Relaxed structures from a DFT study of one triplet O2 molecule in hydrogenated amorphous silicon carbide (SiC:H) with 42% H (modelled as Si40C44H60)

They can include metastable forms, forms that only their symmetry keeps from distorting, and reference structures, such as a clean host or a free molecule. Many lattices were held, and may come from another functional. Learned potentials proposed many of the starting structures, and made any amorphous part.

A cell of the film with one added O2 (44 C, 60 H, 2 O and 40 Si atoms, net moment 2 μB), relaxed in r2SCAN+rVV10:
146
Lattice="11.4474 0.0899 0.2457 0.0923 10.924 -0.1013 0.2457 -0.1011 11.2469" pbc="T T T"
C 1.922 2.479 0.105
Si 3.054 0.967 0.254
H 6.257 9.431 0.345
C 3.449 5.296 0.422
H 2.824 9.507 0.471
C 2.151 10.374 0.479
Si 5.182 5.81 0.936
H 5.368 0.537 0.974
C 10.581 2.052 1.018
H 7.346 2.716 1.016
C 9.471 5.019 0.982
C 8.589 8.076 0.954
Si 10.447 8.666 0.992
H 10.479 5.404 1.185
H 4.861 7.219 1.229
H 2.98 5.19 1.409
H 11.129 7.426 1.393
O 1.947 7.512 1.441
Si 9.561 0.541 1.531
C 4.487 0.96 1.475
Si 0.729 2.593 1.605
H 5.452 3.62 1.763
H 4.764 1.934 1.878
H 9.018 4.814 1.966
H 0.65 3.982 2.132
Si 1.24 10.488 2.096
H 7.086 9.98 2.163
C 10.835 10.108 2.183
H 4.265 0.299 2.321
C 5.636 4.567 2.292
O 1.727 6.677 2.309
H 7.261 1.053 2.371
H 6.721 4.583 2.466
H 5.461 8.103 2.588
Si 7.719 8.735 2.639
C 8.26 1.119 2.814
C 1.283 1.331 2.834
H 6.466 6.69 2.762
H 3.237 9.216 2.783
H 8.487 2.186 2.928
H 2.341 1.51 3.071
C 6.275 7.679 3.179
C 2.326 9.516 3.314
H 10.8 7.889 3.541
H 8.633 6.17 3.607
H 3.375 5.046 3.666
H 0.761 1.422 3.79
H 1.922 8.615 3.774
H 4.456 1.967 3.918
Si 4.735 4.486 3.932
Si 10.489 9.3 3.864
H 7.892 3.517 4.024
H 10.635 4.382 4.108
H 2.636 10.185 4.125
H 0.822 6.862 4.16
C 8.676 9.357 4.18
Si 8.277 0.389 4.561
H 10.556 1.447 4.578
H 5.081 9.867 4.584
C 4.588 2.744 4.677
C 8.746 6.247 4.698
Si 5.555 7.342 4.881
H 4.141 7.819 4.954
C 7.712 3.488 5.104
C 0.41 6.509 5.1
Si 10.444 5.428 5.166
C 5.583 5.532 5.232
H 0.926 9.917 5.204
C 9.827 1.33 5.383
H 2.004 2.085 5.392
Si 8.422 7.94 5.457
Si 6.173 2.487 5.627
Si 7.406 5.25 5.563
H 1.179 5.933 5.615
C 11.345 9.646 5.552
H 2.693 5.094 5.665
C 6.741 0.691 5.752
Si 5.85 9.967 5.859
Si 3.214 2.681 6.017
Si 9.209 2.982 6.106
C 6.657 8.192 6.124
H 8.192 9.923 6.275
C 3.059 4.473 6.485
Si 11.336 7.998 6.486
Si 10.39 10.92 6.534
C 10.249 4.527 6.808
Si 4.811 4.953 6.87
C 9.558 7.712 6.98
C 8.733 10.364 7.098
H 0.852 2.734 7.287
C 5.756 3.341 7.301
H 4.295 8.854 7.302
H 2.428 4.627 7.359
C 7.611 5.641 7.444
C 4.808 9.817 7.387
Si 7.537 0.875 7.46
H 1.672 6.899 7.536
H 4.041 10.568 7.524
C 3.426 1.829 7.728
C 8.469 2.486 7.667
H 2.902 0.876 7.806
Si 9.361 6.017 7.783
Si 6.569 7.229 7.825
C 0.947 7.689 7.769
H 4.004 7.003 7.993
H 1.541 8.59 7.973
Si 7.305 3.914 8.122
Si 11.453 3.89 8.117
C 4.901 6.383 8.114
H 0.402 0.595 8.248
Si 8.867 8.944 8.211
H 2.777 2.509 8.308
H 0.846 4.937 8.303
C 10.81 0.368 8.39
Si 5.106 2.136 8.593
Si 9.682 1.81 8.881
Si 5.875 9.911 8.934
C 6.456 0.751 8.99
H 2.108 10.078 9.023
H 4.847 5.982 9.136
C 7.255 8.567 9.11
H 2.745 4.218 9.379
C 9.913 6.303 9.635
C 10.834 3.016 9.73
Si 11.569 7.372 9.662
Si 10.195 10.054 9.652
H 10.404 5.345 9.88
H 3.85 0.673 10.139
H 4.967 9.639 10.076
Si 7.96 1.131 10.241
C 5.058 3.037 10.243
H 6.609 6.344 10.189
H 1.075 6.426 10.188
Si 6.789 3.915 10.34
Si 1.296 10.239 10.26
Si 0.55 1.706 10.491
Si 3.346 3.713 10.641
C 11.413 9.01 10.567
H 5.248 2.238 10.969
C 6.92 5.68 11.008
Si 7.837 9.07 10.996
C 8.944 10.652 11.025
C 7.95 2.733 11.23
H 3.197 6.055 11.207
Si 8.764 6.259 11.311
Si 9.795 3.257 11.367

A cell of the film with one added O2 (44 C, 60 H, 2 O and 40 Si atoms, net moment 2 μB), relaxed in r2SCAN+rVV10:
146
Lattice="11.4474 0.0899 0.2457 0.0923 10.924 -0.1013 0.2457 -0.1011 11.2469" pbc="T T T"
H 2.911 6.195 0.048
C 1.938 2.422 0.154
Si 3.075 0.912 0.269
H 6.275 9.349 0.39
H 2.819 9.423 0.392
C 2.167 10.309 0.423
C 3.39 5.34 0.544
H 5.384 0.503 1.026
C 10.582 1.983 1.01
C 9.499 5 1.005
Si 5.166 5.823 1.002
C 8.625 8.042 0.985
Si 10.482 8.627 0.998
H 7.372 2.71 1.059
H 10.505 5.398 1.195
H 4.878 7.243 1.267
H 11.299 7.454 1.417
Si 9.543 0.501 1.531
C 4.487 0.905 1.515
H 2.922 5.292 1.541
Si 0.725 2.445 1.635
H 5.431 3.624 1.833
H 4.74 1.881 1.934
H 9.056 4.805 1.996
Si 1.228 10.335 2.029
H 0.564 3.832 2.132
H 7.11 9.97 2.159
C 10.808 10.076 2.165
H 4.262 0.234 2.352
H 7.259 1.062 2.389
C 5.636 4.574 2.351
H 2.091 8.059 2.374
H 6.723 4.581 2.503
H 5.448 8.129 2.642
Si 7.725 8.729 2.666
C 8.261 1.117 2.828
H 6.437 6.704 2.804
C 1.302 1.138 2.852
H 8.503 2.182 2.933
H 3.231 9.281 2.922
C 2.172 8.991 2.951
H 2.35 1.349 3.109
C 6.264 7.696 3.223
H 8.559 6.188 3.646
H 10.737 7.88 3.555
H 3.438 5.181 3.733
H 0.756 1.192 3.797
Si 10.468 9.3 3.864
H 4.462 1.993 3.973
Si 4.742 4.52 3.998
H 10.425 4.465 4.043
H 1.932 8.765 3.987
H 7.868 3.526 4.066
O 1.606 3.868 4.051
H 0.799 6.843 4.098
C 8.66 9.377 4.207
Si 8.264 0.403 4.582
H 10.539 1.471 4.596
H 5.032 9.897 4.649
C 4.587 2.769 4.734
C 8.686 6.285 4.733
O 0.755 3.353 4.782
Si 5.546 7.356 4.932
C 0.381 6.51 5.047
H 4.131 7.828 4.997
C 7.7 3.505 5.148
Si 10.374 5.463 5.156
H 0.923 9.948 5.184
C 5.577 5.55 5.305
C 9.812 1.344 5.403
Si 8.395 7.971 5.489
C 11.345 9.66 5.544
H 2.164 1.804 5.553
Si 7.389 5.266 5.618
H 1.143 5.926 5.565
Si 6.171 2.505 5.683
C 6.73 0.708 5.79
H 2.666 5.043 5.773
Si 5.827 9.99 5.911
Si 3.265 2.616 6.126
Si 9.2 2.995 6.136
C 6.639 8.22 6.169
H 8.174 9.944 6.298
Si 11.332 7.998 6.462
Si 10.384 10.926 6.543
C 3.059 4.417 6.574
C 10.238 4.546 6.814
Si 4.806 4.949 6.936
C 9.557 7.725 6.99
C 8.726 10.375 7.119
H 0.838 2.731 7.296
C 5.763 3.348 7.371
H 4.295 8.871 7.363
Si 7.537 0.891 7.498
H 2.454 4.568 7.468
C 7.608 5.655 7.493
H 1.651 6.854 7.508
C 4.804 9.836 7.45
H 4.035 10.583 7.594
C 8.477 2.5 7.707
C 0.944 7.659 7.742
Si 9.36 6.03 7.803
C 3.465 1.831 7.857
Si 6.561 7.24 7.867
H 1.559 8.548 7.943
H 2.927 0.891 7.968
H 3.997 7.012 8.031
Si 11.448 3.895 8.127
Si 7.313 3.927 8.179
C 4.892 6.391 8.166
Si 8.867 8.951 8.225
H 0.402 0.59 8.252
H 0.844 4.937 8.314
C 10.81 0.365 8.401
H 2.827 2.547 8.406
Si 5.129 2.154 8.693
Si 9.693 1.808 8.909
C 6.471 0.764 9.044
Si 5.888 9.922 8.985
H 2.089 10.058 8.964
C 7.263 8.567 9.139
H 4.835 6.009 9.194
H 2.727 4.233 9.498
Si 11.574 7.36 9.649
C 9.918 6.293 9.65
Si 10.191 10.047 9.667
C 10.851 3.013 9.751
H 10.407 5.332 9.887
H 5.002 9.642 10.14
H 3.906 0.663 10.166
H 6.612 6.339 10.24
H 1.093 6.424 10.167
Si 1.303 10.217 10.219
Si 7.971 1.127 10.276
C 5.061 3.068 10.342
Si 6.798 3.921 10.404
Si 0.567 1.683 10.492
C 11.415 8.993 10.557
Si 3.33 3.725 10.758
Si 7.853 9.034 11.022
C 8.933 10.627 11.045
H 5.255 2.272 11.073
C 6.916 5.681 11.067
C 7.968 2.728 11.271
Si 8.774 6.237 11.344
Si 9.819 3.236 11.396

A cell of the film with one added O2 (44 C, 60 H, 2 O and 40 Si atoms, net moment 2 μB), relaxed in r2SCAN+rVV10:
146
Lattice="11.4474 0.0899 0.2457 0.0923 10.924 -0.1013 0.2457 -0.1011 11.2469" pbc="T T T"
C 1.929 2.482 0.208
Si 9.548 3.38 0.182
Si 3.058 0.959 0.269
H 6.263 9.408 0.341
H 2.816 9.47 0.385
C 2.161 10.352 0.43
C 3.388 5.401 0.457
Si 5.154 5.887 0.933
H 5.365 0.463 0.96
H 7.342 2.685 0.998
C 9.431 5.051 1.015
C 8.6 8.105 0.95
Si 10.459 8.676 0.985
C 10.573 2.068 1.089
H 10.436 5.434 1.241
H 4.869 7.308 1.198
H 2.9 5.388 1.445
H 11.265 7.49 1.382
C 4.508 0.927 1.467
Si 9.532 0.56 1.551
Si 0.749 2.492 1.734
H 5.402 3.684 1.747
H 4.825 1.898 1.85
H 8.955 4.852 1.989
Si 1.215 10.353 2.034
H 7.059 9.977 2.149
C 10.786 10.112 2.159
H 4.28 0.29 2.329
H 7.193 1.011 2.333
C 5.642 4.629 2.262
H 2.07 8.062 2.285
H 0.697 3.832 2.379
H 6.733 4.616 2.387
H 5.444 8.102 2.608
Si 7.704 8.746 2.637
C 8.178 1.11 2.797
H 6.456 6.693 2.781
C 1.306 1.134 2.886
H 8.368 2.184 2.917
C 2.156 8.968 2.901
H 3.214 9.264 2.873
H 2.362 1.322 3.125
C 6.27 7.688 3.187
H 10.726 7.883 3.493
H 8.669 6.156 3.645
H 3.427 5.073 3.676
H 0.783 1.188 3.845
Si 10.454 9.296 3.85
H 4.586 2.015 3.899
Si 4.799 4.531 3.926
H 1.926 8.699 3.928
H 8.014 3.499 4.129
H 0.787 6.838 4.092
H 10.595 4.32 4.215
C 8.645 9.365 4.173
H 10.418 1.504 4.522
Si 8.222 0.389 4.556
C 4.726 2.803 4.644
H 5.064 9.892 4.614
C 8.775 6.258 4.735
Si 5.575 7.364 4.899
H 4.155 7.821 4.979
H 2.271 2.104 5.121
C 0.429 6.499 5.064
H 0.939 9.834 5.098
C 7.791 3.51 5.202
Si 10.461 5.417 5.229
C 5.631 5.559 5.243
C 9.702 1.297 5.328
Si 8.427 7.96 5.467
C 11.349 9.61 5.505
H 2.75 5.144 5.645
Si 7.443 5.27 5.598
H 1.232 5.948 5.556
Si 6.235 2.521 5.658
C 6.724 0.707 5.789
Si 3.312 2.716 5.927
Si 5.838 9.992 5.89
O 0.655 0.971 6.06
O 0.345 2.262 6.127
C 6.664 8.223 6.141
Si 9.299 2.961 6.182
H 8.297 9.979 6.227
C 3.107 4.499 6.448
Si 11.34 7.996 6.452
Si 10.455 0.087 6.587
C 10.298 4.567 6.916
Si 4.841 4.982 6.869
C 9.57 7.728 6.983
C 8.817 10.405 7.076
C 5.791 3.378 7.323
H 2.455 4.613 7.315
H 4.296 8.861 7.339
C 4.797 9.83 7.415
Si 7.578 0.862 7.463
C 7.63 5.672 7.477
H 1.689 6.951 7.549
H 4.022 10.574 7.554
H 2.92 0.926 7.717
C 3.472 1.864 7.657
H 1.217 3.1 7.746
C 8.493 2.486 7.778
Si 9.375 6.054 7.821
Si 6.579 7.256 7.832
C 0.939 7.726 7.753
H 1.504 8.651 7.936
H 4.015 7.024 7.987
C 4.914 6.408 8.118
H 2.827 2.558 8.224
Si 7.321 3.953 8.155
Si 8.879 8.982 8.177
Si 11.521 4.055 8.275
C 10.805 0.38 8.45
H 0.396 0.586 8.358
H 0.726 5.195 8.528
Si 5.104 2.182 8.588
Si 9.821 1.876 8.871
Si 5.874 9.929 8.946
C 6.461 0.777 8.995
H 2.065 10.148 8.979
H 4.848 6.003 9.137
C 7.266 8.6 9.1
H 2.67 4.212 9.456
Si 10.168 10.08 9.646
C 9.898 6.359 9.673
Si 11.561 7.43 9.655
C 10.853 3.064 9.819
H 10.39 5.409 9.932
H 3.836 0.728 10.135
H 4.985 9.672 10.106
H 6.61 6.372 10.165
H 1.077 6.526 10.209
Si 1.285 10.283 10.239
Si 7.858 1.151 10.274
C 5.029 3.084 10.263
Si 6.765 3.961 10.362
Si 0.566 1.74 10.572
C 11.393 9.068 10.56
Si 3.307 3.755 10.72
H 5.222 2.28 10.983
C 6.899 5.728 11.006
Si 7.834 9.075 10.967
C 8.906 10.71 10.997
C 7.942 2.759 11.217
H 3.174 6.145 11.173
Si 8.748 6.297 11.316

A cell of the film with one added O2 (44 C, 60 H, 2 O and 40 Si atoms, net moment 2 μB), relaxed in r2SCAN+rVV10:
146
Lattice="11.5108 0.0147 0.3365 0.017 11.3964 0.351 0.337 0.3487 11.2962" pbc="T T T"
C 2.841 0.77 0.296
H 0.667 6.463 0.281
H 7.409 1.238 0.365
Si 1.084 1.445 0.457
H 10.288 3.771 0.471
H 2.879 4.279 0.498
H 6.62 8.042 0.526
C 3.866 3.806 0.563
H 8.899 6.188 0.606
C 8.012 0.487 0.925
C 11.126 0.303 1.014
Si 10.34 8.061 0.97
H 5.346 10.139 1.105
Si 9.593 1.461 1.248
H 6.848 5.402 1.458
C 9.418 6.556 1.502
H 4.131 3.709 1.62
Si 1.684 8.905 1.707
H 10.162 5.784 1.752
C 1.012 2.504 2.014
H 1.729 3.334 2.048
C 5.246 10.501 2.135
H 1.911 5.698 2.224
Si 6.718 0.155 2.291
H 4.713 6.681 2.283
Si 3.566 11.42 2.258
H 7.773 4.275 2.429
H 6.702 8.447 2.378
C 11.233 8.888 2.442
H 6.198 1.545 2.5
H 11.529 2.959 2.492
C 7.158 5.184 2.489
H 9.621 1.957 2.655
Si 2.32 7.04 2.715
H 8.287 8.984 2.788
Si 8.286 6.632 2.945
C 2.761 9.858 2.93
Si 11.02 10.666 2.877
H 3.769 2.251 3.095
H 6.259 4.944 3.05
C 4.19 7.189 3.109
C 7.477 8.314 3.14
Si 4.43 9.108 3.212
C 3.344 1.258 3.281
H 9.64 10.834 3.381
Si 1.495 1.458 3.552
H 11.423 4.976 3.813
C 0.642 11.157 4.026
H 3.834 0.865 4.18
C 1.24 7.72 4.195
Si 10.881 8.082 4.213
H 4.122 4.789 4.304
H 1.9 5.065 4.312
C 7.294 11.013 4.367
C 9.391 6.641 4.46
Si 1.81 9.683 4.5
H 8.33 11.324 4.505
H 6.672 0.234 4.698
H 0.643 3.417 4.651
H 8.575 3.706 4.743
Si 4.523 6.18 4.696
Si 6.929 9.203 4.729
Si 10.476 5.243 4.936
H 10.038 2.759 5.009
H 6.468 4.77 4.964
C 5.08 9.255 4.951
H 9.792 0.423 5.086
C 1.241 2.601 5.067
H 2.236 3.049 5.207
Si 1.609 6.204 5.208
C 9.517 3.673 5.307
C 6.282 5.763 5.39
H 4.812 8.29 5.41
H 4.529 0.344 5.819
Si 7.993 6.574 5.813
C 10.599 9.154 5.78
Si 11.015 11.03 5.769
C 3.21 6.601 6.076
C 7.577 8.314 6.281
H 5.974 5.527 6.423
C 11.498 5.921 6.412
C 2.529 9.809 6.398
Si 4.409 10.267 6.362
H 8.276 11.472 6.534
Si 0.604 2.124 6.783
H 3.438 5.864 6.863
Si 9.083 9.146 6.905
Si 11.41 7.784 6.997
Si 2.34 8.037 7.017
C 11.555 0.338 7.068
Si 9.198 3.771 7.138
C 8.457 5.526 7.383
C 8.487 10.895 7.437
H 5.4 7.149 7.533
H 8.163 2.794 7.577
Si 0.283 4.91 7.62
H 1.738 4.596 7.733
H 7.446 5.233 7.715
Si 6.396 8.226 7.739
H 3.8 0.405 7.928
C 5.508 9.859 7.873
Si 1.542 10.772 7.86
H 6.404 1.052 7.953
C 10.821 3.337 8.015
C 10.021 8.078 8.237
H 4.52 2.874 8.42
Si 6.898 11.04 8.434
Si 9.991 11.396 8.423
C 2.856 0.299 8.479
Si 2.19 2.055 8.584
Si 8.892 6.714 8.777
C 2.737 7.783 8.826
H 4.873 9.826 8.769
H 2.579 6.71 9.011
H 3.804 7.965 9.005
C 3.693 3.05 9.12
H 3.505 4.131 9.141
H 11.525 5.77 9.144
C 7.343 7.65 9.286
C 0.661 10.049 9.416
O 6.721 3.832 9.466
Si 10.429 9.424 9.453
C 9.945 0.88 9.681
Si 10.699 2.604 9.779
H 6.651 6.939 9.765
C 0.93 2.025 9.932
H 9.39 5.955 9.956
Si 1.708 8.69 10.102
C 7.257 10.652 10.21
O 7.093 4.564 10.385
H 11.505 6.978 10.492
H 4.813 11.016 10.461
Si 7.721 8.893 10.647
Si 3.363 11.186 10.607
H 6.402 11.025 10.776
Si 11.609 11.694 10.779
H 5.618 2.009 10.872
Si 4.224 2.548 10.889
C 0.52 7.55 10.922
C 9.514 9.398 11.114
Si 8.806 11.223 11.059
H 8.974 3.712 11.284
C 2.789 9.547 11.314
C 9.994 3.318 11.362
H 4.918 4.846 11.4
H 3.72 8.97 11.477

A cell of the film with one added O2 (44 C, 60 H, 2 O and 40 Si atoms, net moment 2 μB), relaxed in r2SCAN+rVV10:
146
Lattice="11.5108 0.0147 0.3365 0.017 11.3964 0.351 0.337 0.3487 11.2962" pbc="T T T"
C 2.862 0.764 0.271
H 0.632 6.47 0.256
H 7.391 1.238 0.376
Si 1.099 1.455 0.43
H 10.189 3.812 0.444
H 6.617 8.063 0.528
H 8.889 6.192 0.609
C 4.56 3.43 0.699
C 8.003 0.487 0.925
C 11.127 0.321 1.002
Si 10.316 8.074 0.96
H 5.344 10.131 1.103
Si 9.583 1.474 1.234
H 3.756 3.994 1.181
H 6.87 5.382 1.442
H 5.187 2.986 1.479
C 9.404 6.567 1.503
Si 1.652 8.913 1.699
H 10.159 5.805 1.753
C 1.042 2.524 1.978
H 1.785 3.335 2
C 5.24 10.495 2.132
Si 3.562 11.418 2.242
Si 6.72 0.135 2.298
H 1.859 5.692 2.253
H 4.706 6.685 2.296
H 11.571 3.011 2.44
H 6.663 8.42 2.383
C 11.212 8.898 2.434
H 6.209 1.52 2.539
H 7.755 4.263 2.462
C 7.15 5.181 2.486
H 9.624 1.983 2.637
Si 2.301 7.035 2.709
H 8.244 8.982 2.77
Si 8.27 6.631 2.945
C 2.743 9.859 2.913
Si 11.01 10.682 2.864
H 6.231 4.963 3.024
H 3.764 2.251 3.067
C 4.166 7.188 3.111
C 7.447 8.304 3.137
Si 4.412 9.105 3.209
C 3.339 1.26 3.264
H 9.629 10.852 3.363
Si 1.492 1.474 3.532
H 11.392 4.966 3.816
C 0.629 11.175 4.011
H 3.829 0.87 4.164
C 1.22 7.736 4.184
Si 10.858 8.094 4.207
H 4.095 4.793 4.314
H 1.876 5.08 4.31
C 7.295 10.992 4.369
C 9.369 6.644 4.462
Si 1.795 9.701 4.487
H 8.335 11.288 4.504
H 0.618 3.425 4.628
H 6.683 0.224 4.699
Si 4.497 6.184 4.701
Si 6.909 9.191 4.73
H 8.543 3.713 4.756
H 6.445 4.778 4.945
Si 10.449 5.246 4.94
C 5.061 9.256 4.946
C 1.227 2.617 5.046
H 10.005 2.764 5.023
H 9.779 0.442 5.074
H 2.218 3.077 5.182
Si 1.586 6.219 5.205
C 9.483 3.678 5.322
C 6.259 5.764 5.387
H 4.784 8.295 5.409
H 4.526 0.351 5.807
Si 7.968 6.574 5.818
C 10.578 9.171 5.768
Si 11.001 11.049 5.758
C 3.185 6.618 6.073
C 7.556 8.314 6.283
H 5.953 5.513 6.416
C 11.475 5.937 6.406
C 2.512 9.832 6.383
Si 4.396 10.275 6.353
H 8.261 11.482 6.523
Si 0.595 2.145 6.769
H 3.408 5.89 6.869
Si 9.063 9.155 6.897
Si 11.388 7.8 6.986
Si 2.311 8.062 6.997
C 11.542 0.36 7.057
Si 9.173 3.781 7.154
C 8.431 5.533 7.395
C 8.473 10.904 7.425
H 5.382 7.147 7.539
H 8.136 2.82 7.631
Si 0.267 4.926 7.612
H 1.722 4.615 7.707
H 7.424 5.24 7.748
Si 6.377 8.226 7.743
Si 1.532 10.799 7.849
H 3.801 0.424 7.917
H 6.382 1.054 7.924
C 5.493 9.862 7.864
C 10.81 3.351 8.008
C 10.004 8.088 8.227
Si 6.881 11.047 8.42
Si 9.976 11.409 8.412
C 2.854 0.334 8.469
H 4.382 3.363 8.512
Si 2.181 2.09 8.581
Si 8.879 6.727 8.776
C 2.706 7.811 8.798
H 4.859 9.838 8.762
H 2.567 6.735 8.977
H 3.77 8.004 8.975
H 11.516 5.782 9.14
C 3.565 3.199 9.229
C 7.331 7.656 9.287
Si 10.414 9.441 9.438
C 0.647 10.067 9.398
H 3.138 4.182 9.473
C 9.929 0.891 9.67
Si 10.685 2.612 9.767
H 6.653 6.931 9.762
C 0.915 2.027 9.917
H 9.364 5.961 9.959
Si 1.676 8.695 10.086
C 7.239 10.664 10.198
H 5.571 1.75 10.394
H 4.778 10.909 10.447
H 11.456 6.992 10.48
Si 7.704 8.905 10.64
Si 3.343 11.174 10.592
Si 4.321 2.455 10.813
H 6.381 11.036 10.759
Si 11.594 11.704 10.766
C 0.484 7.56 10.903
Si 8.79 11.234 11.047
O 4.707 6.84 11.1
C 9.499 9.413 11.101
H 8.905 3.671 11.219
C 9.943 3.326 11.332
C 2.735 9.558 11.309
H 5.518 4.493 11.442
O 3.556 6.489 11.389
H 3.678 9.007 11.478

A cell of the film with one added O2 (44 C, 60 H, 2 O and 40 Si atoms, net moment 2 μB), relaxed in r2SCAN+rVV10:
146
Lattice="11.5108 0.0147 0.3365 0.017 11.3964 0.351 0.337 0.3487 11.2962" pbc="T T T"
C 2.86 0.792 0.246
H 0.667 6.476 0.235
H 7.401 1.233 0.326
Si 1.093 1.467 0.403
H 6.62 8.046 0.492
C 4.183 3.726 0.57
H 8.927 6.186 0.57
H 3.256 4.293 0.709
C 8.009 0.487 0.886
Si 10.338 8.076 0.929
C 11.129 0.328 0.971
H 5.339 10.153 1.064
Si 9.583 1.479 1.198
H 6.935 5.352 1.37
C 9.43 6.566 1.469
H 4.619 3.521 1.552
H 10.183 5.807 1.733
Si 1.672 8.927 1.663
C 1.03 2.529 1.957
H 1.767 3.344 1.989
C 5.241 10.513 2.095
H 1.899 5.717 2.165
H 4.696 6.696 2.23
Si 3.564 11.438 2.216
Si 6.717 0.158 2.253
H 6.688 8.451 2.34
H 11.556 3.006 2.426
C 7.161 5.189 2.433
C 11.223 8.911 2.4
H 6.202 1.55 2.464
H 7.748 4.261 2.474
H 9.619 1.989 2.6
Si 2.305 7.058 2.665
H 8.273 8.993 2.741
Si 11.013 10.69 2.833
H 6.214 5.008 2.935
Si 8.282 6.641 2.9
C 2.753 9.877 2.886
H 3.764 2.269 3.061
C 4.174 7.205 3.055
C 7.468 8.319 3.096
C 3.34 1.274 3.242
Si 4.419 9.12 3.167
H 9.633 10.864 3.335
Si 1.49 1.478 3.506
H 11.393 4.967 3.776
C 0.634 11.177 3.983
H 3.823 0.873 4.142
C 1.228 7.733 4.148
H 4.113 4.812 4.245
Si 10.87 8.098 4.172
H 1.882 5.079 4.257
C 7.287 11.013 4.327
C 9.377 6.65 4.422
Si 1.8 9.7 4.456
H 8.322 11.327 4.473
H 0.611 3.425 4.599
Si 4.509 6.202 4.644
H 6.66 0.228 4.658
H 8.542 3.715 4.718
Si 6.92 9.205 4.689
H 6.48 4.833 4.833
Si 10.452 5.247 4.901
C 5.072 9.254 4.906
H 9.782 0.436 5.046
C 1.224 2.621 5.017
H 10.004 2.765 4.98
H 2.213 3.084 5.153
Si 1.593 6.214 5.159
C 9.484 3.68 5.281
C 6.274 5.791 5.319
O 6.038 2.518 5.384
H 4.808 8.286 5.362
C 10.59 9.168 5.74
Si 11.007 11.046 5.728
H 4.508 0.328 5.767
Si 7.977 6.589 5.774
O 4.975 2.8 5.926
C 3.195 6.609 6.027
C 7.568 8.328 6.245
H 5.97 5.484 6.333
Si 4.398 10.26 6.319
C 11.483 5.93 6.366
C 2.517 9.815 6.357
H 8.262 11.487 6.494
Si 0.594 2.141 6.736
H 3.427 5.869 6.811
Si 9.074 9.159 6.867
C 11.549 0.354 7.026
Si 11.396 7.791 6.955
Si 2.325 8.043 6.974
Si 9.172 3.782 7.112
C 8.429 5.536 7.349
C 8.477 10.908 7.396
H 5.399 7.143 7.484
H 8.131 2.823 7.588
Si 0.266 4.922 7.576
H 1.721 4.614 7.686
H 7.42 5.245 7.696
Si 6.386 8.226 7.701
C 5.497 9.858 7.833
Si 1.538 10.791 7.817
H 3.8 0.429 7.877
H 6.385 1.05 7.925
C 10.806 3.348 7.971
C 10.008 8.082 8.195
C 2.857 0.329 8.432
H 4.455 3.157 8.414
Si 6.887 11.042 8.395
Si 9.983 11.404 8.382
Si 2.183 2.084 8.538
Si 8.878 6.721 8.739
H 4.861 9.83 8.729
C 2.729 7.794 8.781
H 2.571 6.721 8.971
H 3.797 7.975 8.954
C 3.621 3.147 9.128
H 11.504 5.782 9.099
H 3.292 4.186 9.263
C 7.329 7.65 9.252
Si 10.424 9.436 9.406
C 0.659 10.063 9.37
C 9.939 0.888 9.639
Si 10.687 2.613 9.731
H 6.643 6.93 9.729
C 0.921 2.038 9.884
H 9.358 5.95 9.92
Si 1.703 8.705 10.058
C 7.251 10.653 10.171
H 4.808 11.002 10.41
H 11.5 6.995 10.451
H 5.629 1.942 10.61
Si 7.715 8.896 10.609
Si 3.363 11.202 10.559
H 6.397 11.027 10.736
Si 11.605 11.708 10.735
Si 4.274 2.542 10.817
C 0.518 7.565 10.879
Si 8.802 11.226 11.017
C 9.511 9.403 11.07
H 8.904 3.67 11.18
C 9.942 3.329 11.294
H 5.221 4.725 11.325
C 2.778 9.568 11.271
H 3.711 8.995 11.44
H 10.523 4.166 11.702
